Relaxed structures from a DFT study of these cases:
- tetrakis(ethylmethylamido)hafnium adsorbed on a full inhibitor layer of 3-hexyne (bound by hexyne → C6H9* + ½ H2; 3.2 per nm²) on bare Ru(0001)
- the reaction Hf(NEtMe)4 → C12H31HfN4* + H* (by C-H scission; Hf(NEtMe)4 = tetrakis(ethylmethylamido)hafnium) at a full inhibitor layer of 3-hexyne (bound by hexyne → C6H9* + ½ H2; 3.2 per nm²) on bare Ru(0001)
- the reaction Hf(NEtMe)4 → Hf(NEtMe)3* + NEtMe* (Hf(NEtMe)4 = tetrakis(ethylmethylamido)hafnium) at a full inhibitor layer of 3-hexyne (bound by hexyne → C6H9* + ½ H2; 3.2 per nm²) on bare Ru(0001)
- tetrakis(ethylmethylamido)hafnium adsorbed on a full inhibitor layer of 3-hexyne (bound by hexyne → C6H9* + ½ H2; 3.2 per nm²), less one molecule per cell, on bare Ru(0001)
- the reaction Hf(NEtMe)4 → C12H31HfN4* + H* (by C-H scission; Hf(NEtMe)4 = tetrakis(ethylmethylamido)hafnium) at a full inhibitor layer of 3-hexyne (bound by hexyne → C6H9* + ½ H2; 3.2 per nm²), less one molecule per cell, on bare Ru(0001)
- the reaction Hf(NEtMe)4 → Hf(NEtMe)3* + NEtMe* (Hf(NEtMe)4 = tetrakis(ethylmethylamido)hafnium) at a full inhibitor layer of 3-hexyne (bound by hexyne → C6H9* + ½ H2; 3.2 per nm²), less one molecule per cell, on bare Ru(0001)

They can include metastable forms and reference structures, such as a clean host or a free molecule. Learned potentials proposed many of the starting structures, and made any amorphous part.

A slab (C30H45Ru100), relaxed in r2SCAN+rVV10 with the first 50 atoms held:
175
Lattice="13.485 0 0 -6.7425 11.6784 0 0 0 25" pbc="T T F"
Ru 0 1.557 6
Ru 2.697 1.557 6
Ru 5.394 1.557 6
Ru 8.091 1.557 6
Ru 10.788 1.557 6
Ru -1.349 3.893 6
Ru 1.348 3.893 6
Ru 4.045 3.893 6
Ru 6.742 3.893 6
Ru 9.439 3.893 6
Ru -2.697 6.229 6
Ru 0 6.229 6
Ru 2.697 6.229 6
Ru 5.394 6.229 6
Ru 8.091 6.229 6
Ru -4.046 8.564 6
Ru -1.349 8.564 6
Ru 1.348 8.564 6
Ru 4.045 8.564 6
Ru 6.742 8.564 6
Ru -5.394 10.9 6
Ru -2.697 10.9 6
Ru 0 10.9 6
Ru 2.697 10.9 6
Ru 5.394 10.9 6
Ru 1.348 0.779 8.126
Ru 4.045 0.779 8.126
Ru 6.742 0.779 8.126
Ru 9.439 0.779 8.126
Ru 12.136 0.779 8.126
Ru 0 3.114 8.126
Ru 2.697 3.114 8.126
Ru 5.394 3.114 8.126
Ru 8.091 3.114 8.126
Ru 10.788 3.114 8.126
Ru -1.349 5.45 8.126
Ru 1.348 5.45 8.126
Ru 4.045 5.45 8.126
Ru 6.742 5.45 8.126
Ru 9.439 5.45 8.126
Ru -2.697 7.786 8.126
Ru 0 7.786 8.126
Ru 2.697 7.786 8.126
Ru 5.394 7.786 8.126
Ru 8.091 7.786 8.126
Ru -4.046 10.121 8.126
Ru -1.349 10.121 8.126
Ru 1.348 10.121 8.126
Ru 4.045 10.121 8.126
Ru 6.742 10.121 8.126
Ru -0.011 1.551 10.239
Ru 10.791 1.56 10.232
Ru -1.353 3.888 10.236
Ru 1.341 3.902 10.202
Ru 4.044 3.878 10.225
Ru 9.438 3.906 10.232
Ru 0.001 6.24 10.246
Ru 2.701 6.21 10.237
Ru -4.045 8.558 10.213
Ru -1.34 8.571 10.233
Ru 1.357 8.569 10.238
Ru 4.039 8.56 10.235
Ru -2.701 10.897 10.247
Ru 0.011 10.907 10.235
Ru 2.698 10.918 10.248
Ru 5.397 10.894 10.242
Ru 2.701 1.569 10.253
Ru 5.407 1.574 10.254
Ru 8.093 1.559 10.25
Ru 6.73 3.878 10.254
Ru -2.694 6.243 10.261
Ru 5.385 6.209 10.268
Ru 8.097 6.236 10.267
Ru 6.741 8.573 10.254
Ru -5.388 10.882 10.252
Ru 4.006 0.749 12.279
Ru 1.365 0.756 12.273
Ru 2.692 3.075 12.322
Ru 8.073 3.133 12.333
Ru 10.744 3.199 12.34
Ru 1.324 5.443 12.267
Ru -1.31 5.467 12.285
Ru 6.749 5.483 12.299
Ru 2.663 7.724 12.347
Ru -2.621 7.759 12.346
Ru -0.001 7.779 12.347
Ru 5.437 7.777 12.287
Ru -1.343 10.125 12.263
Ru 1.312 10.142 12.349
Ru 6.725 10.152 12.29
Ru 6.784 0.73 12.388
Ru 12.146 0.73 12.384
Ru 9.475 0.823 12.352
Ru 0.031 3.141 12.365
Ru 4.039 5.508 12.385
Ru 9.476 5.511 12.36
Ru 8.004 7.751 12.385
Ru -4.031 10.141 12.367
Ru 4.062 10.11 12.393
Ru 5.411 3.112 12.718
C -1.3 2.287 13.792
C -4.1 8.499 13.785
C 2.661 9.193 13.808
C 10.89 1.741 13.873
C -3.945 7.095 13.918
C 1.351 8.651 13.901
C 4.217 4.188 14.037
C 6.472 1.985 14.081
C 3.569 2.964 14.113
C 7.128 3.203 14.137
C -0.282 2.981 14.511
C -4.073 9.753 14.502
C 3.72 9.81 14.541
H 5.323 0.27 14.574
C 6.312 0.721 14.642
C 4.271 5.484 14.586
H 7.284 9.933 14.705
H -1.426 4.777 14.821
H 5.254 5.905 14.782
H 5.086 8.144 14.819
H 0.494 2.349 14.939
H -1.326 8.072 14.887
H 2.777 1.227 15.033
H -3.133 9.972 15.011
H 3.441 10.745 15.015
H 9.431 0.823 15.13
H 7.25 5.107 15.088
H -0.89 9.757 15.113
C 10.275 1.503 15.233
H 9.632 5.368 15.179
H 2.234 5.484 15.243
C -5.294 10.248 15.235
C 3.363 2.103 15.33
C -0.638 4.201 15.322
C 9.714 6.452 15.279
C 0.775 8.381 15.287
H -5.316 11.34 15.295
C 7.319 4.049 15.361
H 3.055 7.033 15.428
C 4.696 9.012 15.366
H 0.22 4.864 15.452
C 3.183 5.958 15.506
H 0.897 7.316 15.503
C -0.691 8.744 15.469
H 1.058 11.072 15.517
H 9.843 2.455 15.563
H -2.738 6.638 15.595
H 4.329 1.718 15.67
H 8.362 3.913 15.671
H 5.547 9.628 15.653
C 7.147 0.222 15.797
H 11.856 0.161 15.864
H 7.737 7.057 15.956
H 1.388 8.92 16.022
H 7.767 1.02 16.202
H 1.795 3.341 16.219
C 11.261 0.979 16.275
H -1.009 3.934 16.322
H 5.364 3.895 16.285
C 8.756 6.975 16.346
H 4.232 8.645 16.291
H -5.358 9.854 16.258
C 2.694 2.804 16.514
C 6.41 3.742 16.545
H -0.977 8.682 16.524
H 11.954 1.759 16.59
H 3.41 5.722 16.553
H -0.248 11.544 16.6
H -4.427 7.965 16.684
H 6.525 2.71 16.881
H 3.369 3.521 16.982
H 10.732 0.616 17.159
H 8.742 6.31 17.212
H 2.418 2.064 17.269
H 6.65 4.399 17.384

A slab (C36H68HfN4Ru100), relaxed in r2SCAN+rVV10 with the first 50 atoms held:
209
Lattice="13.485 0 0 -6.7425 11.6784 0 0 0 32.5" pbc="T T F"
Ru 0 1.557 6
Ru 2.697 1.557 6
Ru 5.394 1.557 6
Ru 8.091 1.557 6
Ru 10.788 1.557 6
Ru -1.349 3.893 6
Ru 1.348 3.893 6
Ru 4.045 3.893 6
Ru 6.742 3.893 6
Ru 9.439 3.893 6
Ru -2.697 6.229 6
Ru 0 6.229 6
Ru 2.697 6.229 6
Ru 5.394 6.229 6
Ru 8.091 6.229 6
Ru -4.046 8.564 6
Ru -1.349 8.564 6
Ru 1.348 8.564 6
Ru 4.045 8.564 6
Ru 6.742 8.564 6
Ru -5.394 10.9 6
Ru -2.697 10.9 6
Ru 0 10.9 6
Ru 2.697 10.9 6
Ru 5.394 10.9 6
Ru 1.348 0.779 8.126
Ru 4.045 0.779 8.126
Ru 6.742 0.779 8.126
Ru 9.439 0.779 8.126
Ru 12.136 0.779 8.126
Ru 0 3.114 8.126
Ru 2.697 3.114 8.126
Ru 5.394 3.114 8.126
Ru 8.091 3.114 8.126
Ru 10.788 3.114 8.126
Ru -1.349 5.45 8.126
Ru 1.348 5.45 8.126
Ru 4.045 5.45 8.126
Ru 6.742 5.45 8.126
Ru 9.439 5.45 8.126
Ru -2.697 7.786 8.126
Ru 0 7.786 8.126
Ru 2.697 7.786 8.126
Ru 5.394 7.786 8.126
Ru 8.091 7.786 8.126
Ru -4.046 10.121 8.126
Ru -1.349 10.121 8.126
Ru 1.348 10.121 8.126
Ru 4.045 10.121 8.126
Ru 6.742 10.121 8.126
Ru 10.789 1.555 10.232
Ru -1.355 3.891 10.239
Ru 1.345 3.896 10.239
Ru 4.043 3.878 10.222
Ru 6.751 3.9 10.234
Ru 9.437 3.906 10.227
Ru 2.707 6.207 10.237
Ru -4.046 8.56 10.215
Ru 1.353 8.565 10.233
Ru 4.033 8.558 10.238
Ru 6.732 8.569 10.243
Ru -2.704 10.893 10.235
Ru -0.002 10.914 10.245
Ru 5.389 10.896 10.243
Ru -0.012 1.548 10.253
Ru 2.69 1.56 10.258
Ru 5.391 1.558 10.261
Ru 8.099 1.563 10.251
Ru -2.693 6.237 10.259
Ru -0.002 6.244 10.255
Ru 5.381 6.221 10.253
Ru 8.101 6.24 10.26
Ru -1.335 8.576 10.253
Ru -5.383 10.89 10.255
Ru 2.695 10.915 10.254
Ru 1.354 0.747 12.297
Ru 6.807 0.771 12.299
Ru 8.064 3.144 12.285
Ru 10.734 3.197 12.34
Ru -1.314 5.465 12.295
Ru 1.324 5.45 12.274
Ru 6.757 5.452 12.287
Ru 2.68 7.711 12.345
Ru 5.422 7.767 12.29
Ru 6.72 10.14 12.286
Ru -1.339 10.182 12.284
Ru 12.141 0.729 12.39
Ru 4.058 0.83 12.367
Ru 9.432 0.822 12.369
Ru 0.011 3.136 12.382
Ru 2.617 3.067 12.37
Ru 5.503 3.065 12.357
Ru 4.051 5.452 12.376
Ru 9.448 5.508 12.37
Ru -2.603 7.754 12.37
Ru -0.015 7.794 12.365
Ru 8.009 7.763 12.352
Ru -4.035 10.143 12.368
Ru 4.074 10.087 12.396
Ru 1.303 10.179 12.368
C 4.091 3.763 13.747
C 12.119 2.275 13.816
C -4.043 8.466 13.753
C 2.648 9.25 13.798
C 10.82 1.72 13.872
C 4.079 2.34 13.89
C -4.064 7.044 13.906
C 1.377 8.628 13.853
C -0.372 3.006 14.535
C 4.121 4.984 14.505
C -4.019 9.701 14.494
C 3.768 9.719 14.543
H -1.46 4.864 14.734
H 4.799 7.821 14.72
H 7.344 9.915 14.774
H 2.016 5.066 14.932
H 5.096 5.244 14.92
H -3.055 9.94 14.946
H 0.423 2.413 14.985
H 7.532 5.308 15.034
H 9.32 0.762 15.092
H -0.151 7.701 15.071
H 3.627 10.666 15.052
C 10.142 1.479 15.213
C 0.71 8.367 15.195
H 3.945 0.68 15.258
H 6.323 1.428 15.292
C 4.181 1.749 15.285
C -0.772 4.233 15.315
C 9.34 6.462 15.307
C 4.633 8.743 15.298
C -5.209 10.147 15.304
H -0.479 10.178 15.253
C 2.965 5.355 15.393
H 9.965 5.568 15.373
H 9.655 2.421 15.495
H 5.605 9.174 15.536
H -5.191 11.23 15.468
H 0.092 4.842 15.583
H 2.941 6.431 15.57
H 7.243 6.964 15.582
C 7.906 6.102 15.691
H 1.426 7.839 15.835
C 5.57 1.961 15.882
H 3.421 2.227 15.915
H 5.838 3.021 15.877
C 0.268 9.662 15.866
H 11.75 0.216 15.957
H -3.74 7.198 16.015
H 1.113 10.344 15.996
H -1.293 3.967 16.246
H 4.163 8.449 16.248
C 11.101 1.021 16.312
H -5.247 9.656 16.287
H 3.039 4.857 16.37
H 11.751 1.835 16.634
H 7.857 5.748 16.724
H -0.166 9.453 16.845
H 5.612 1.6 16.913
H 1.61 3.095 17.021
H 10.548 0.659 17.182
H 0.945 1.457 17.161
H -2.607 9.628 17.274
H -3.697 11.006 17.448
H -1.957 11.271 17.424
H 6.103 10.241 17.537
C 1.193 2.364 17.718
H 7.253 8.143 17.736
C -2.739 10.594 17.792
H 0.264 2.784 18.109
H 3.097 1.633 18.406
H -3.868 8.047 18.518
C 6.224 10.336 18.627
H -0.049 11.042 18.641
C 2.177 2.043 18.841
C 7.485 8.32 18.8
H 6.184 11.399 18.87
H 8.745 6.577 18.973
C 8.808 7.654 19.137
N 7.469 9.744 19.08
H 5.353 9.845 19.09
H -1.287 8.928 19.21
N -2.738 10.443 19.232
H 2.468 2.977 19.35
H 6.673 7.825 19.362
C -1.517 9.865 19.75
C -0.306 10.794 19.673
N 1.657 1.094 19.807
Hf -4.565 10.817 20.048
H -0.282 1.931 20.131
H 0.569 10.323 20.126
H 6.233 0.049 20.202
H -4.404 7.81 20.186
C 0.635 1.655 20.67
H -1.685 9.58 20.794
H 0.994 2.559 21.187
H 0.347 0.93 21.439
H 7.362 8.756 21.722
H -2.273 11.592 21.889
N -4.675 10.251 22.014
H 3.175 1.105 22.086
C 7.933 9.218 22.529
C 3.73 0.31 22.591
H 8.497 8.426 23.045
C -3.942 10.893 23.089
H 7.213 9.624 23.255
H 4.276 0.758 23.422
H -3.355 10.141 23.642
H -4.646 11.321 23.822

A slab (C36H68HfN4Ru100), relaxed in r2SCAN+rVV10 with the first 50 atoms held:
209
Lattice="13.485 0 0 -6.7425 11.6784 0 0 0 32.5" pbc="T T F"
Ru 0 1.557 6
Ru 2.697 1.557 6
Ru 5.394 1.557 6
Ru 8.091 1.557 6
Ru 10.788 1.557 6
Ru -1.349 3.893 6
Ru 1.348 3.893 6
Ru 4.045 3.893 6
Ru 6.742 3.893 6
Ru 9.439 3.893 6
Ru -2.697 6.229 6
Ru 0 6.229 6
Ru 2.697 6.229 6
Ru 5.394 6.229 6
Ru 8.091 6.229 6
Ru -4.046 8.564 6
Ru -1.349 8.564 6
Ru 1.348 8.564 6
Ru 4.045 8.564 6
Ru 6.742 8.564 6
Ru -5.394 10.9 6
Ru -2.697 10.9 6
Ru 0 10.9 6
Ru 2.697 10.9 6
Ru 5.394 10.9 6
Ru 1.348 0.779 8.126
Ru 4.045 0.779 8.126
Ru 6.742 0.779 8.126
Ru 9.439 0.779 8.126
Ru 12.136 0.779 8.126
Ru 0 3.114 8.126
Ru 2.697 3.114 8.126
Ru 5.394 3.114 8.126
Ru 8.091 3.114 8.126
Ru 10.788 3.114 8.126
Ru -1.349 5.45 8.126
Ru 1.348 5.45 8.126
Ru 4.045 5.45 8.126
Ru 6.742 5.45 8.126
Ru 9.439 5.45 8.126
Ru -2.697 7.786 8.126
Ru 0 7.786 8.126
Ru 2.697 7.786 8.126
Ru 5.394 7.786 8.126
Ru 8.091 7.786 8.126
Ru -4.046 10.121 8.126
Ru -1.349 10.121 8.126
Ru 1.348 10.121 8.126
Ru 4.045 10.121 8.126
Ru 6.742 10.121 8.126
Ru 10.789 1.555 10.231
Ru -1.354 3.891 10.24
Ru 1.345 3.895 10.238
Ru 4.044 3.88 10.222
Ru 6.752 3.899 10.236
Ru 9.437 3.906 10.228
Ru 2.708 6.208 10.239
Ru -4.045 8.561 10.215
Ru 1.353 8.564 10.233
Ru 4.034 8.559 10.239
Ru 6.733 8.569 10.243
Ru -2.704 10.893 10.237
Ru -0.003 10.914 10.245
Ru 5.39 10.896 10.244
Ru -0.012 1.548 10.253
Ru 2.691 1.561 10.258
Ru 5.392 1.559 10.261
Ru 8.099 1.563 10.252
Ru -2.693 6.237 10.258
Ru -0.001 6.242 10.256
Ru 5.381 6.221 10.254
Ru 8.102 6.24 10.26
Ru -1.335 8.576 10.255
Ru -5.382 10.891 10.255
Ru 2.696 10.914 10.255
Ru 1.355 0.749 12.298
Ru 6.808 0.771 12.3
Ru 8.065 3.143 12.287
Ru 10.737 3.195 12.339
Ru 1.325 5.449 12.274
Ru -1.314 5.467 12.296
Ru 6.758 5.452 12.288
Ru 2.682 7.713 12.345
Ru 5.424 7.767 12.292
Ru 6.72 10.14 12.287
Ru -1.339 10.182 12.286
Ru 12.142 0.731 12.39
Ru 4.058 0.832 12.368
Ru 9.433 0.821 12.369
Ru 0.012 3.138 12.382
Ru 2.621 3.069 12.367
Ru 5.502 3.066 12.358
Ru 4.052 5.453 12.378
Ru 9.447 5.507 12.37
Ru -2.605 7.756 12.371
Ru -0.014 7.791 12.366
Ru 8.012 7.764 12.35
Ru -4.037 10.144 12.369
Ru 4.074 10.086 12.397
Ru 1.304 10.178 12.367
C 4.096 3.767 13.748
C 12.126 2.272 13.817
C -4.04 8.467 13.756
C 2.642 9.26 13.797
C 10.825 1.721 13.875
C 4.072 2.344 13.892
C 9.413 7.046 13.908
C 1.379 8.622 13.854
C -0.37 3.01 14.536
C 4.117 4.987 14.508
C -4.027 9.703 14.497
C 3.761 9.727 14.546
H -1.488 4.847 14.741
H 4.778 7.824 14.738
H 7.333 9.897 14.774
H 2.011 5.052 14.923
H 5.089 5.251 14.929
H 0.429 2.423 14.986
H 7.502 5.328 15.026
H -3.067 9.95 14.951
H 3.625 10.679 15.046
H 9.329 0.766 15.105
H -0.118 7.661 15.084
C 10.154 1.481 15.221
C 0.718 8.361 15.198
H -0.537 10.127 15.225
H 3.914 0.687 15.261
H 6.294 1.424 15.329
C 4.155 1.754 15.289
C -0.78 4.233 15.317
C 9.319 6.464 15.309
C 4.615 8.749 15.311
C -5.223 10.137 15.306
C 2.955 5.349 15.391
H 9.935 5.563 15.378
H 9.672 2.424 15.507
H -5.216 11.22 15.471
H 0.076 4.86 15.57
H 2.921 6.423 15.57
H 7.226 6.987 15.573
H 5.589 9.176 15.552
C 7.88 6.118 15.686
H 1.451 7.871 15.85
C 0.227 9.649 15.848
H 11.765 0.213 15.947
C 5.536 1.962 15.907
H 3.388 2.236 15.907
H 5.809 3.02 15.904
H -3.758 7.195 16.019
H 1.045 10.364 15.97
C 11.123 1.02 16.31
H -1.283 3.963 16.256
H 4.138 8.464 16.26
H -5.259 9.645 16.289
H 3.027 4.849 16.368
H 11.779 1.832 16.624
H 7.822 5.764 16.718
H -0.202 9.438 16.829
H 5.561 1.603 16.939
H 1.595 3.124 17.032
H 10.579 0.661 17.187
H 0.907 1.496 17.181
H -2.65 9.626 17.259
H -3.712 11.026 17.437
H -1.969 11.258 17.387
H 6.068 10.241 17.583
C 1.18 2.399 17.735
H 7.23 8.156 17.76
C -2.757 10.598 17.771
H 0.265 2.832 18.145
H 3.088 1.645 18.382
H -3.878 8.064 18.504
H -0.08 11.044 18.584
C 6.211 10.348 18.669
C 2.181 2.06 18.837
C 7.478 8.332 18.821
H 6.181 11.414 18.901
H 8.747 6.592 18.972
C 8.809 7.669 19.136
N 7.463 9.755 19.103
H -1.313 8.918 19.171
H 5.346 9.867 19.155
N -2.737 10.457 19.213
H 2.49 2.989 19.347
H 6.677 7.834 19.395
C -0.294 10.767 19.617
C -1.518 9.858 19.714
N 1.67 1.109 19.807
H 0.591 10.267 20.016
Hf -4.556 10.831 20.047
H 6.286 0.008 20.184
H -0.257 1.965 20.157
H -4.386 7.826 20.18
C 0.663 1.676 20.685
H -1.676 9.576 20.761
H 1.037 2.572 21.204
H 0.376 0.949 21.452
H 7.421 8.765 21.758
H -2.247 11.649 21.834
N -4.623 10.273 22.017
H 3.195 1.144 22.083
C 3.774 0.351 22.563
C 8.007 9.231 22.552
H 8.591 8.445 23.053
C -3.87 10.919 23.076
H 7.3 9.63 23.295
H 4.34 0.798 23.382
H -3.26 10.17 23.608
H -4.56 11.332 23.831

A slab (C24H36Ru100), relaxed in r2SCAN+rVV10 with the first 50 atoms held:
160
Lattice="13.485 0 0 -6.7425 11.6784 0 0 0 25" pbc="T T F"
Ru 0 1.557 6
Ru 2.697 1.557 6
Ru 5.394 1.557 6
Ru 8.091 1.557 6
Ru 10.788 1.557 6
Ru -1.349 3.893 6
Ru 1.348 3.893 6
Ru 4.045 3.893 6
Ru 6.742 3.893 6
Ru 9.439 3.893 6
Ru -2.697 6.229 6
Ru 0 6.229 6
Ru 2.697 6.229 6
Ru 5.394 6.229 6
Ru 8.091 6.229 6
Ru -4.046 8.564 6
Ru -1.349 8.564 6
Ru 1.348 8.564 6
Ru 4.045 8.564 6
Ru 6.742 8.564 6
Ru -5.394 10.9 6
Ru -2.697 10.9 6
Ru 0 10.9 6
Ru 2.697 10.9 6
Ru 5.394 10.9 6
Ru 1.348 0.779 8.126
Ru 4.045 0.779 8.126
Ru 6.742 0.779 8.126
Ru 9.439 0.779 8.126
Ru 12.136 0.779 8.126
Ru 0 3.114 8.126
Ru 2.697 3.114 8.126
Ru 5.394 3.114 8.126
Ru 8.091 3.114 8.126
Ru 10.788 3.114 8.126
Ru -1.349 5.45 8.126
Ru 1.348 5.45 8.126
Ru 4.045 5.45 8.126
Ru 6.742 5.45 8.126
Ru 9.439 5.45 8.126
Ru -2.697 7.786 8.126
Ru 0 7.786 8.126
Ru 2.697 7.786 8.126
Ru 5.394 7.786 8.126
Ru 8.091 7.786 8.126
Ru -4.046 10.121 8.126
Ru -1.349 10.121 8.126
Ru 1.348 10.121 8.126
Ru 4.045 10.121 8.126
Ru 6.742 10.121 8.126
Ru 10.788 1.553 10.231
Ru -1.355 3.89 10.238
Ru 1.344 3.895 10.24
Ru 4.043 3.879 10.222
Ru 6.751 3.899 10.23
Ru 9.435 3.907 10.221
Ru 2.709 6.208 10.239
Ru -4.045 8.563 10.219
Ru 1.352 8.563 10.231
Ru 4.034 8.559 10.241
Ru 6.733 8.57 10.243
Ru -2.706 10.893 10.239
Ru -0.003 10.916 10.243
Ru 5.388 10.897 10.248
Ru -0.011 1.547 10.255
Ru 2.692 1.558 10.258
Ru 5.394 1.562 10.262
Ru 8.098 1.564 10.251
Ru -2.693 6.235 10.256
Ru -0.003 6.241 10.253
Ru 5.382 6.222 10.252
Ru 8.102 6.24 10.262
Ru -1.334 8.578 10.254
Ru -5.382 10.89 10.259
Ru 2.696 10.914 10.256
Ru 1.357 0.747 12.302
Ru 6.812 0.772 12.297
Ru 8.062 3.146 12.285
Ru 10.731 3.194 12.332
Ru 6.754 5.449 12.286
Ru -1.315 5.467 12.295
Ru 1.324 5.452 12.272
Ru 2.68 7.714 12.345
Ru 5.425 7.767 12.292
Ru 8.013 7.758 12.347
Ru 6.716 10.14 12.289
Ru -1.342 10.182 12.285
Ru 12.14 0.732 12.392
Ru 4.058 0.831 12.364
Ru 9.431 0.823 12.371
Ru 0.009 3.136 12.386
Ru 2.613 3.069 12.368
Ru 5.492 3.066 12.362
Ru 4.057 5.453 12.374
Ru 9.442 5.504 12.368
Ru -2.593 7.755 12.372
Ru -0.013 7.788 12.36
Ru -4.051 10.141 12.386
Ru 4.07 10.09 12.404
Ru 1.302 10.177 12.361
C 12.099 2.299 13.808
C 4.047 3.781 13.755
C -4.009 8.446 13.753
C 2.63 9.251 13.797
C 10.812 1.716 13.87
C 4.112 2.36 13.892
C 9.422 7.024 13.899
C 1.359 8.628 13.855
C -0.4 3.029 14.538
C 4.1 5.006 14.506
C -4.066 9.664 14.516
C 3.725 9.752 14.558
H -1.445 4.92 14.709
H 4.885 7.928 14.776
H 7.296 9.616 14.806
H 1.988 5.154 14.877
H 5.072 5.233 14.946
H 0.374 2.432 15.014
H -0.789 9.942 15.023
H -3.129 9.973 14.98
H 3.549 10.704 15.044
H 9.311 0.795 15.12
H 7.456 5.423 15.105
H -0.034 7.556 15.106
H 4.563 0.732 15.223
C 10.149 1.495 15.223
C 0.688 8.375 15.197
H 2.105 1.215 15.343
C 4.182 1.756 15.282
C -0.797 4.264 15.308
C 2.933 5.45 15.346
H 9.907 5.495 15.329
C 9.354 6.437 15.297
C -5.294 9.951 15.342
C 4.589 8.813 15.359
H 9.686 2.449 15.505
H 2.925 6.534 15.456
H -5.408 11.015 15.55
H 0.076 4.844 15.611
C 7.915 6.184 15.745
H 7.311 7.091 15.669
H 5.494 9.313 15.704
C -0.014 9.619 15.729
H 0.686 10.45 15.845
H 11.74 0.204 15.947
H 4.908 2.336 15.866
H 1.451 8.044 15.911
C 2.819 1.765 15.961
H -3.636 7.131 15.99
H 2.443 2.783 16.075
H -1.36 4.008 16.217
H 4.056 8.449 16.249
C 11.119 1.028 16.307
H -5.264 9.421 16.305
H 2.969 5.009 16.352
H 11.792 1.832 16.605
H -0.482 9.413 16.694
H 7.89 5.829 16.778
H 2.86 1.296 16.947
H 10.575 0.692 17.192
